Relaxed crystal structures

Li2Ba4Cd3As6 (Cmcm), relaxed in r2SCAN:
{"group": "Cmcm", "cell": {"a": 4.62, "b": 20.452, "c": 17.24}, "sites": [["Li", "4c", 0, 0.0642, 0.25], ["Li", "4c", 0, 0.3507, 0.25], ["Ba", "8f", 0, 0.3267, 0.5698], ["Ba", "8f", 0, 0.4837, 0.1216], ["Cd", "4c", 0, 0.2043, 0.25], ["Cd", "8f", 0, 0.1487, 0.6243], ["As", "4c", 0, 0.6205, 0.25], ["As", "4c", 0, 0.9321, 0.25], ["As", "8f", 0, 0.0604, 0.0125], ["As", "8f", 0, 0.2812, 0.118]]}
